Relaxed structures from a DFT study of an O vacancy near the interface of amorphous HfO2 on amorphous InGaZnO4

They can include metastable forms and reference structures, such as a clean host or a free molecule. Learned potentials proposed many of the starting structures, and made any amorphous part.

A reaction's end (Ga20H2Hf40In20O159Zn20), relaxed in HSE06:
261
Lattice="11 0 0 0 11 0 0 0 26.3517" pbc="T T T"
O 6.079 8.383 0.15
H 7.62 1.823 0.303
In 1.701 9.328 0.252
O 5.149 0.025 0.42
O 4.348 5.736 0.397
O 3.43 8.292 0.629
Ga 0.87 4.415 0.696
Zn 5.161 1.985 0.913
O 10.378 5.669 0.909
O 0.158 8.021 1.088
In 9.862 2.237 1.215
O 7.863 10.303 1.224
Zn 6.875 7.314 1.583
O 7.223 5.365 1.659
In 9.689 9.523 1.841
In 4.803 9.56 1.818
O 0.727 10.329 1.849
In 1.909 1.038 1.97
O 6.716 2.458 1.959
O 0.793 2.868 1.995
O 1.828 5.396 1.984
O 3.683 2.127 2.203
In 3.652 6.573 2.218
O 8.685 7.561 2.24
Ga 8.999 5.596 2.281
Zn 7.306 0.707 2.396
Ga 0.657 6.83 2.431
O 9.319 3.772 2.731
O 9.257 1.032 2.838
O 5.342 7.769 2.774
O 3.217 10.45 2.833
Zn 3.045 3.77 2.933
Zn 6.277 4.077 2.928
O 2.012 7.868 3.054
O 4.59 4.896 3.392
O 5.895 10.828 3.435
O 10.463 6.069 3.634
Ga 1.648 9.623 3.602
Zn 4.243 0.902 3.757
In 0.179 3.998 3.877
O 10.271 9.296 3.894
O 1.229 0.576 4.117
Zn 8.476 2.547 4.15
O 7.708 6 4.47
O 2.069 4.022 4.584
In 9.116 7.636 4.574
In 10.221 0.296 4.684
In 5.788 7.173 4.744
O 6.827 3.288 4.909
O 3.679 6.787 4.946
Ga 6.839 10.367 4.95
O 7.276 8.637 5.006
O 10.242 2.701 5.223
O 8.204 0.634 5.328
O 3.739 1.681 5.415
O 2.078 9.4 5.436
In 3.732 4.777 5.591
Ga 7.308 4.824 5.845
In 2.036 0.602 6.136
Zn 5.423 2.194 6.088
Ga 3.016 7.981 6.136
O 5.701 5.622 6.298
O 5.958 0.088 6.388
O 9.923 7.522 6.508
O 10.996 10.713 6.553
O 4.762 8.45 6.73
Zn 0.418 8.768 6.847
Ga 10.645 3.063 7.004
Ga 7.738 0.97 7.163
O 0.091 4.781 7.448
O 8.354 4.881 7.371
O 1.849 7.429 7.425
Ga 4.864 10.111 7.514
O 1 1.915 7.638
O 3.317 4.51 7.617
Ga 9.765 6.096 7.612
O 6.482 2.276 7.696
Zn 5.574 6.948 7.748
O 3.13 10.682 7.74
O 9.206 2.167 7.803
Zn 1.769 5.603 8.107
O 8.464 10.594 8.14
In 10.405 0.389 8.486
O 7.209 7.26 8.722
In 7.794 3.483 8.93
O 0.589 9.524 8.888
O 5.745 10.388 9.082
Zn 2.041 2.251 9.192
Ga 4.209 4.523 9.298
O 4.53 6.433 9.294
In 7.568 9.17 9.299
Ga 2.37 9.974 9.293
O 10.248 6.659 9.363
Zn 5.502 1.378 9.463
O 3.944 2.662 9.585
O 3.639 8.886 10.034
O 6.099 4.469 10.051
Ga 10.895 8.309 10.105
O 2.423 5.383 10.159
O 2.171 0.449 10.318
O 7.18 1.955 10.27
O 10.086 0.917 10.448
O 9.002 3.956 10.617
In 6.334 6.582 10.569
Ga 3.167 7.125 10.571
O 9.274 9.004 10.641
Ga 9.621 5.676 10.805
O 1.354 2.73 10.98
O 1.396 7.883 11.099
O 6.489 8.752 11.124
Ga 4.926 9.834 11.107
O 5.077 0.657 11.344
In 8.288 0.639 11.355
Zn 0.65 0.598 11.575
In 3.404 1.814 11.59
O 8.171 6.408 11.649
Zn 6.764 3.334 11.701
Ga 1.71 4.384 11.654
O 10.995 5.183 11.923
O 4.558 6.721 11.917
O 3.493 3.879 12.184
In 9.845 3.209 12.45
In 8.563 8.424 12.558
O 0.31 9.948 12.598
O 4.228 9.397 12.78
O 7.913 2.146 12.893
Ga 4.468 5.191 12.896
Ga 1.044 8.309 12.966
O 8.122 10.499 13.038
O 10.758 1.557 13.225
O 6.191 4.504 13.186
O 2.646 1 13.337
O 10.383 7.467 13.361
O 2.002 6.675 13.463
Zn 5.504 8.203 13.45
O 1.175 3.906 13.608
Zn 7.758 5.787 13.716
O 7.217 7.62 13.861
Zn 10.217 10.709 13.925
O 9.381 4.582 13.995
Hf 0.22 5.707 14.116
Zn 3.26 10.293 14.129
Hf 1.414 2.102 14.445
Hf 7.422 0.963 14.62
O 4.253 5.482 14.727
O 1.844 8.825 14.75
O 5.657 2.242 15.07
Hf 2.989 7.101 15.258
O 4.71 8.174 15.308
Hf 5.68 4.219 15.387
O 8.949 10.875 15.412
O 0.658 0.298 15.529
O 8.441 2.352 15.708
O 7.338 5.202 15.711
O 6.07 10.816 15.702
O 2.872 2.589 15.83
O 1.653 5.63 15.84
O 0.105 2.778 15.939
O 10.206 6.006 15.906
O 3.335 10.696 16.048
Hf 9.191 4.26 16.178
Hf 4.498 1.235 16.486
Hf 10.002 1.143 16.568
Hf 5.84 9.018 16.73
Hf 1.318 9.716 16.678
O 7.537 8.078 16.897
O 2.417 7.833 17.131
O 10.813 8.253 17.129
O 5.367 4.269 17.329
Hf 1.751 3.342 17.439
Hf 0.603 6.402 17.43
O 10.885 4.338 17.633
O 10.441 10.585 17.835
O 5.119 7.378 17.898
O 5.799 1.444 18.013
O 8.323 4.593 17.959
Hf 6.752 6.061 18.127
Hf 9.039 8.758 18.108
O 3.432 2.257 18.233
O 9.322 1.973 18.285
O 2.232 10.243 18.341
O 2.103 5.119 18.55
O 5.093 9.895 18.487
O 1.003 1.984 18.644
O 7.943 10.392 18.588
Hf 3.562 8.478 18.965
Hf 5.16 3.194 19.113
O 8.124 7.171 19.153
Hf 9.849 3.772 19.277
O 10.608 6.111 19.315
Hf 9.63 0.416 19.629
Hf 2.51 0.837 19.638
Hf 6.274 0.245 19.712
O 5.883 5.221 19.7
O 1.681 7.742 19.651
O 9.968 8.875 19.99
O 6.806 2.479 20.084
O 4.503 1.276 20.345
Hf 1.375 5.731 20.356
O 8.671 4.808 20.508
O 0.477 0.138 20.6
O 4.249 7.571 20.623
O 2.969 9.899 20.589
O 9.689 2.191 20.713
O 4.098 3.842 20.75
O 0.414 4.017 20.746
O 8.063 0.182 20.932
Hf 9.264 6.756 20.869
Hf 0.851 9.089 20.954
O 2.205 1.964 21.366
O 5.934 9.922 21.398
Hf 7.472 3.618 21.572
Hf 4.626 5.721 21.575
O 0.167 7.07 21.724
O 7.854 7.849 21.82
Hf 0.322 2.212 21.875
O 2.518 5.947 21.983
Hf 4.163 9.217 22.224
Hf 4.023 2.336 22.271
O 6.474 5.223 22.268
Hf 7.845 9.775 22.366
O 2.055 8.714 22.589
O 9.906 9.606 22.644
O 6.096 2.445 22.732
O 4.024 0.229 22.824
O 8.945 5.712 22.811
O 8.654 2.947 23.065
O 5.028 7.367 23.054
O 4.109 4.278 23.182
Hf 1.497 6.99 23.431
O 0.51 0.822 23.498
O 0.329 3.378 23.528
Hf 7.216 6.713 23.515
O 7.11 8.762 24.052
O 8.405 0.209 24.172
O 3.137 2.104 24.236
Hf 7.194 2.09 24.323
Hf 9.63 4.438 24.265
Hf 10.311 10.412 24.418
O 3.992 9.283 24.481
O 6.071 0.418 24.626
O 0.063 6.029 24.562
O 2.928 6.365 24.677
Hf 4.04 0.262 24.842
O 5.865 5.858 24.868
O 0.583 8.661 24.888
Hf 1.112 2.084 25.021
Hf 3.956 4.376 25.145
O 8.463 6.313 25.21
Hf 4.547 7.422 25.3
O 8.101 3.612 25.371
O 5.482 3.043 25.618
Hf 7.129 9.953 25.7
Hf 10.109 7.268 25.833
O 9.186 9.148 25.761
O 10.645 0.861 25.994
O 10.66 3.412 25.961
O 2.208 3.717 25.966
O 2.306 0.4 26.087
Zn 6.83 4.806 26.214
H 8.034 1.266 26.32

A reaction's end (Ga20H2Hf40In20O159Zn20), relaxed in HSE06:
261
Lattice="11 0 0 0 11 0 0 0 26.3517" pbc="T T T"
O 6.071 8.451 0.165
In 1.705 9.348 0.258
O 5.195 0.079 0.374
O 4.317 5.776 0.433
Ga 0.791 4.375 0.714
O 3.437 8.333 0.655
Zn 5.106 2.004 0.921
O 10.329 5.628 0.936
In 9.699 2.139 1.053
H 8.014 2.439 1.14
O 0.149 8.003 1.128
O 7.843 10.213 1.334
Zn 6.848 7.266 1.502
O 7.168 5.282 1.659
In 4.907 9.595 1.803
In 9.68 9.484 1.877
O 0.751 10.303 1.909
In 1.828 1.077 1.957
O 0.593 2.859 1.981
O 1.794 5.395 1.999
O 3.489 2.247 2.085
In 3.623 6.636 2.192
Zn 7.356 0.785 2.295
Ga 8.956 5.571 2.302
O 8.632 7.482 2.268
Ga 0.659 6.85 2.488
O 6.103 2.223 2.592
O 5.347 7.737 2.767
O 3.309 10.564 2.766
Zn 2.982 3.862 2.89
O 9.277 1.014 2.955
O 9.211 3.881 3.006
Zn 6.249 4.097 2.979
O 2.042 7.89 3.076
O 5.957 10.709 3.423
O 4.554 4.904 3.499
Zn 4.485 1.144 3.555
Ga 1.842 9.687 3.562
O 10.497 6.114 3.701
In 0.116 3.984 3.874
O 10.154 9.268 3.93
O 1.262 0.586 4.127
Zn 8.473 2.485 4.213
O 7.651 5.991 4.53
O 2.013 4.046 4.579
In 9.078 7.601 4.588
In 10.248 0.257 4.681
In 5.777 7.149 4.723
Ga 6.867 10.331 4.936
O 3.681 6.829 4.973
O 6.867 3.258 5.061
O 7.248 8.589 5.117
O 3.827 1.755 5.317
O 10.288 2.652 5.267
O 8.226 0.583 5.393
O 2.21 9.479 5.402
In 3.669 4.819 5.561
Ga 7.283 4.826 5.908
In 2.133 0.635 6.068
Zn 5.496 2.13 6.075
Ga 3.028 8.029 6.15
O 5.654 5.594 6.323
O 5.975 0.067 6.386
O 9.899 7.496 6.533
O 0.044 10.675 6.548
O 4.751 8.449 6.794
Zn 0.382 8.75 6.855
Ga 10.674 3.038 7.015
Ga 7.752 0.927 7.189
O 8.349 4.875 7.415
O 1.82 7.434 7.38
O 0.087 4.76 7.484
Ga 4.888 10.117 7.524
O 1.05 1.895 7.603
O 3.302 4.508 7.577
Ga 9.765 6.079 7.64
O 6.498 2.227 7.736
Zn 5.579 6.943 7.746
O 3.161 10.731 7.734
O 9.232 2.144 7.824
Zn 1.762 5.613 8.107
O 8.489 10.568 8.175
In 10.439 0.362 8.46
O 7.209 7.244 8.726
In 7.818 3.446 8.948
O 0.609 9.508 8.892
O 5.771 10.388 9.087
Zn 2.056 2.238 9.174
Ga 4.213 4.52 9.266
O 4.526 6.415 9.281
In 7.573 9.148 9.311
Ga 2.387 9.986 9.271
O 10.255 6.662 9.374
Zn 5.519 1.379 9.475
O 3.954 2.672 9.559
O 6.117 4.455 10.017
O 3.644 8.886 10.01
O 2.408 5.388 10.117
Ga 10.907 8.313 10.127
O 2.174 0.453 10.299
O 7.202 1.935 10.296
O 10.129 0.889 10.417
O 9.026 3.948 10.617
In 6.33 6.564 10.574
Ga 3.169 7.122 10.562
O 9.278 8.993 10.644
Ga 9.624 5.674 10.813
O 1.367 2.74 10.944
O 1.411 7.874 11.101
O 6.479 8.736 11.109
Ga 4.928 9.829 11.105
O 5.048 0.659 11.321
In 8.359 0.651 11.371
Zn 0.675 0.585 11.579
In 3.394 1.832 11.582
Ga 1.705 4.392 11.631
O 8.17 6.405 11.64
Zn 6.776 3.323 11.711
O 0.007 5.195 11.915
O 4.547 6.715 11.892
O 3.485 3.899 12.157
In 9.869 3.22 12.474
In 8.579 8.423 12.572
O 0.292 9.921 12.569
O 4.237 9.401 12.779
O 7.942 2.148 12.891
Ga 4.457 5.202 12.899
Ga 1.056 8.298 12.977
O 8.08 10.488 13.008
O 10.774 1.54 13.191
O 6.176 4.502 13.154
O 2.631 0.992 13.31
O 10.39 7.459 13.359
O 2.012 6.666 13.462
Zn 5.518 8.238 13.489
O 1.162 3.888 13.588
Zn 7.748 5.775 13.718
O 7.22 7.612 13.849
Zn 10.276 10.7 13.947
O 9.389 4.589 13.983
Hf 0.229 5.699 14.129
Zn 3.269 10.299 14.139
Hf 1.428 2.096 14.459
Hf 7.419 0.947 14.616
O 4.257 5.491 14.724
O 1.847 8.827 14.739
O 5.651 2.235 15.067
Hf 2.988 7.109 15.273
O 4.707 8.188 15.321
Hf 5.668 4.21 15.399
O 8.96 10.864 15.376
O 0.665 0.292 15.502
O 8.436 2.338 15.692
O 7.34 5.17 15.662
O 6.081 10.809 15.71
O 2.876 2.597 15.83
O 1.648 5.631 15.833
O 0.096 2.773 15.919
O 10.201 5.991 15.904
O 3.336 10.714 16.044
Hf 9.182 4.248 16.18
Hf 4.51 1.237 16.509
Hf 9.999 1.139 16.553
Hf 1.302 9.712 16.7
Hf 5.837 9.017 16.768
O 7.513 8.031 16.908
O 2.398 7.836 17.133
O 10.801 8.237 17.119
O 5.376 4.269 17.333
Hf 0.592 6.389 17.441
Hf 1.754 3.334 17.458
O 10.876 4.318 17.636
O 10.462 10.574 17.795
O 8.302 4.595 17.941
O 5.095 7.385 17.909
O 5.821 1.45 18.026
Hf 9.028 8.73 18.11
O 3.447 2.263 18.242
Hf 6.732 6.072 18.153
O 9.31 1.952 18.256
O 2.239 10.243 18.336
O 5.085 9.903 18.503
O 7.935 10.371 18.542
O 1.013 1.955 18.622
O 2.09 5.119 18.551
Hf 3.531 8.483 18.998
Hf 5.177 3.195 19.142
O 8.11 7.166 19.176
Hf 9.822 3.743 19.274
O 10.585 6.117 19.304
Hf 9.649 0.381 19.609
Hf 6.284 0.24 19.724
Hf 2.525 0.827 19.663
O 5.849 5.245 19.707
O 1.655 7.746 19.67
O 9.955 8.925 19.96
O 6.819 2.498 20.121
O 4.524 1.274 20.352
Hf 1.357 5.739 20.369
O 8.637 4.772 20.497
O 0.498 0.133 20.591
O 4.235 7.576 20.645
O 2.973 9.901 20.59
O 9.724 2.149 20.661
O 0.387 4.018 20.725
O 4.124 3.833 20.78
O 8.081 0.148 20.899
Hf 9.244 6.689 20.886
Hf 0.788 9.094 21.003
O 2.218 1.985 21.36
O 5.948 9.913 21.414
Hf 4.622 5.724 21.605
Hf 7.469 3.603 21.654
O 0.143 7.022 21.728
O 7.873 7.808 21.835
Hf 0.326 2.205 21.863
O 2.507 5.93 21.99
Hf 4.152 9.22 22.235
Hf 4.053 2.342 22.303
O 6.463 5.227 22.291
Hf 7.857 9.741 22.352
O 2.044 8.69 22.588
O 10.03 9.526 22.579
O 3.957 0.23 22.806
O 6.116 2.439 22.79
O 8.918 5.644 22.813
O 8.767 2.838 23.013
O 5.033 7.377 23.075
O 4.106 4.287 23.214
Hf 1.495 6.973 23.446
O 0.542 0.812 23.474
O 0.391 3.381 23.5
Hf 7.213 6.716 23.559
O 8.484 0.108 23.978
O 7.166 8.761 24.07
Hf 9.659 4.389 24.239
Hf 7.351 1.909 24.313
O 3.179 2.12 24.277
O 6.058 0.3 24.429
Hf 10.378 10.363 24.367
O 3.945 9.275 24.475
O 0.053 6.021 24.575
O 2.926 6.382 24.698
Hf 4.068 0.248 24.826
O 5.863 5.89 24.918
O 0.612 8.63 24.907
Hf 1.135 2.078 25.008
O 8.062 3.6 25.233
Hf 3.917 4.392 25.181
O 8.461 6.342 25.229
Hf 4.553 7.452 25.316
Hf 7.207 10.065 25.71
O 5.43 3.141 25.777
O 9.242 9.182 25.788
O 10.655 3.387 25.894
Hf 10.106 7.252 25.853
O 10.689 0.811 25.954
H 7.628 1.002 26.034
O 2.171 3.726 25.998
O 2.311 0.386 26.085
Zn 6.793 4.69 26.194

A reaction's end (Ga20Hf40In20O159Zn20), relaxed in HSE06:
259
Lattice="11 0 0 0 11 0 0 0 26.3517" pbc="T T T"
O 6.082 8.4 0.123
In 1.689 9.37 0.271
O 4.342 5.76 0.407
O 5.134 0.099 0.532
O 3.416 8.313 0.64
In 9.262 1.923 0.658
Ga 0.752 4.298 0.744
O 10.316 5.614 0.878
Zn 5.152 2.039 1.039
O 0.116 8.025 1.135
O 7.828 10.055 1.297
Zn 6.878 7.349 1.564
O 7.161 5.367 1.655
In 4.774 9.572 1.84
O 1.794 5.433 1.923
O 0.724 10.331 1.89
In 1.829 1.081 1.996
In 9.705 9.543 1.955
O 0.825 2.934 2.092
Zn 7.258 0.617 2.216
In 3.602 6.602 2.182
O 3.602 2.159 2.263
Ga 8.965 5.558 2.265
O 8.662 7.508 2.327
O 6.539 2.395 2.39
Ga 0.643 6.822 2.465
O 5.321 7.752 2.767
O 9.185 0.881 2.885
Zn 2.845 3.805 2.894
O 9.199 3.817 2.858
Zn 6.168 4.19 2.948
O 3.19 10.465 2.873
O 1.994 7.876 3.083
O 4.459 4.898 3.447
O 5.871 10.794 3.44
Ga 1.625 9.636 3.623
Zn 4.249 0.945 3.731
O 10.46 6.056 3.655
Zn 8.202 2.47 3.871
In 0.048 3.917 3.867
O 10.309 9.276 3.979
O 1.207 0.592 4.153
O 7.626 6.005 4.536
O 1.949 4.098 4.613
In 9.094 7.605 4.558
In 10.172 0.374 4.69
In 5.769 7.19 4.742
Ga 6.826 10.375 4.941
O 6.768 3.268 5.035
O 3.672 6.858 4.963
O 7.257 8.638 5.033
O 10.237 2.63 5.266
O 8.156 0.628 5.378
O 3.733 1.717 5.421
In 3.624 4.849 5.545
O 2.051 9.424 5.471
Ga 7.247 4.814 5.888
In 2.021 0.621 6.124
Zn 5.435 2.151 6.086
Ga 2.996 8.018 6.167
O 5.623 5.609 6.307
O 5.919 0.084 6.385
O 9.892 7.506 6.507
O 10.959 10.73 6.556
O 4.735 8.466 6.771
Zn 0.376 8.783 6.795
Ga 10.636 3.046 7
Ga 7.729 0.977 7.174
O 8.315 4.892 7.397
O 1.808 7.424 7.415
O 0.053 4.763 7.484
Ga 4.845 10.13 7.526
O 1 1.911 7.641
O 3.291 4.514 7.572
Ga 9.741 6.09 7.616
O 6.46 2.254 7.735
Zn 5.553 6.948 7.736
O 3.111 10.709 7.739
O 9.194 2.171 7.832
Zn 1.738 5.601 8.101
O 8.438 10.611 8.18
In 10.393 0.384 8.48
O 7.183 7.268 8.711
In 7.792 3.474 8.941
O 0.577 9.53 8.876
O 5.729 10.397 9.088
Zn 2.038 2.248 9.186
Ga 4.195 4.531 9.259
O 4.509 6.428 9.274
In 7.545 9.17 9.3
Ga 2.352 9.983 9.287
O 10.224 6.67 9.358
Zn 5.504 1.392 9.468
O 3.937 2.682 9.561
O 6.101 4.477 10.012
O 3.625 8.892 10.014
O 2.401 5.387 10.121
Ga 10.883 8.318 10.094
O 2.168 0.459 10.31
O 7.181 1.96 10.293
O 10.103 0.921 10.437
O 8.997 3.965 10.622
In 6.319 6.584 10.562
Ga 3.154 7.127 10.551
O 9.263 9.015 10.627
Ga 9.614 5.685 10.807
O 1.357 2.744 10.964
O 1.389 7.888 11.075
O 6.468 8.752 11.105
Ga 4.912 9.842 11.095
O 5.052 0.669 11.325
In 8.322 0.666 11.367
Zn 0.663 0.617 11.578
In 3.399 1.84 11.583
Ga 1.708 4.4 11.637
O 8.163 6.427 11.632
Zn 6.782 3.351 11.704
O 0.001 5.2 11.905
O 4.542 6.726 11.883
O 3.492 3.906 12.158
In 9.868 3.228 12.462
In 8.579 8.445 12.559
O 0.298 9.946 12.563
O 4.23 9.411 12.774
O 7.944 2.167 12.891
Ga 4.462 5.214 12.891
Ga 1.059 8.322 12.955
O 8.069 10.506 13.009
O 10.787 1.569 13.21
O 6.184 4.522 13.152
O 2.651 1.015 13.323
O 10.393 7.483 13.342
O 2.017 6.698 13.44
Zn 5.527 8.256 13.467
O 1.182 3.921 13.59
Zn 7.757 5.797 13.707
O 7.228 7.635 13.846
O 9.399 4.606 13.975
Zn 10.299 10.717 13.951
Hf 0.236 5.728 14.111
Zn 3.281 10.321 14.139
Hf 1.448 2.128 14.457
Hf 7.437 0.966 14.612
O 4.267 5.514 14.716
O 1.858 8.854 14.732
O 5.673 2.257 15.073
Hf 3.002 7.142 15.252
O 4.726 8.21 15.311
Hf 5.679 4.234 15.393
O 8.979 10.877 15.371
O 0.69 0.313 15.502
O 8.462 2.354 15.688
O 7.354 5.192 15.658
O 6.102 10.835 15.716
O 2.903 2.617 15.836
O 1.666 5.667 15.808
O 0.124 2.787 15.927
O 10.217 6.016 15.891
O 3.362 10.734 16.049
Hf 9.203 4.269 16.164
Hf 10.022 1.153 16.541
Hf 4.542 1.256 16.518
Hf 1.341 9.74 16.701
Hf 5.861 9.034 16.753
O 7.542 8.06 16.9
O 2.427 7.861 17.124
O 10.831 8.265 17.105
O 5.404 4.287 17.332
Hf 0.62 6.416 17.414
Hf 1.79 3.355 17.462
O 10.914 4.348 17.619
O 10.503 10.603 17.794
O 8.334 4.613 17.924
O 5.125 7.412 17.902
O 5.866 1.477 18.034
Hf 6.762 6.093 18.138
Hf 9.063 8.758 18.099
O 3.487 2.276 18.248
O 9.351 1.974 18.255
O 2.277 10.267 18.349
O 2.13 5.147 18.532
O 5.127 9.929 18.498
O 7.982 10.403 18.543
O 1.049 2.006 18.66
Hf 3.576 8.509 19.002
Hf 5.225 3.22 19.149
O 8.148 7.187 19.16
Hf 9.871 3.76 19.252
O 10.629 6.147 19.285
Hf 9.693 0.412 19.606
Hf 6.326 0.259 19.719
Hf 2.57 0.85 19.671
O 5.864 5.281 19.689
O 1.7 7.78 19.676
O 9.999 8.938 19.943
O 6.86 2.531 20.151
Hf 1.401 5.767 20.346
O 4.574 1.285 20.364
O 8.665 4.791 20.45
O 0.541 0.157 20.574
O 4.28 7.594 20.637
O 3.029 9.937 20.613
O 9.744 2.189 20.675
O 0.428 4.05 20.71
O 4.162 3.837 20.781
O 8.126 0.17 20.899
Hf 9.29 6.697 20.855
Hf 0.827 9.123 21
O 2.277 1.985 21.391
O 6.011 9.914 21.408
Hf 4.657 5.73 21.586
Hf 7.582 3.617 21.666
O 0.18 7.039 21.719
O 7.931 7.802 21.829
Hf 0.373 2.242 21.861
O 2.55 5.936 21.97
Hf 4.106 2.343 22.316
O 6.497 5.208 22.267
Hf 4.213 9.246 22.253
Hf 7.931 9.743 22.32
O 10.065 9.548 22.521
O 2.094 8.711 22.593
O 6.206 2.442 22.829
O 8.944 5.576 22.77
O 4.141 0.257 22.877
O 8.835 2.825 23.073
O 5.044 7.375 23.062
O 4.145 4.269 23.218
O 0.578 0.822 23.411
Hf 1.534 6.979 23.422
O 0.439 3.4 23.503
Hf 7.244 6.688 23.53
O 8.497 0.117 24.035
O 7.153 8.756 24.013
Hf 7.388 2.006 24.349
O 3.221 2.112 24.293
Hf 9.714 4.42 24.263
Hf 10.424 10.36 24.335
O 0.096 6.02 24.547
O 4.044 9.311 24.5
O 2.942 6.356 24.68
O 6.185 0.429 24.764
Hf 4.133 0.279 24.924
O 5.896 5.904 24.889
O 0.652 8.625 24.893
Hf 1.165 2.042 24.998
O 8.04 3.721 25.231
Hf 3.893 4.364 25.186
O 8.517 6.389 25.157
Hf 4.565 7.428 25.298
O 9.256 9.152 25.697
Hf 7.261 9.898 25.683
O 5.423 3.144 25.825
Hf 10.156 7.262 25.829
O 10.847 0.676 25.866
O 10.646 3.292 25.905
O 2.163 3.69 26.009
O 2.394 0.393 26.133
Zn 6.718 4.736 26.234
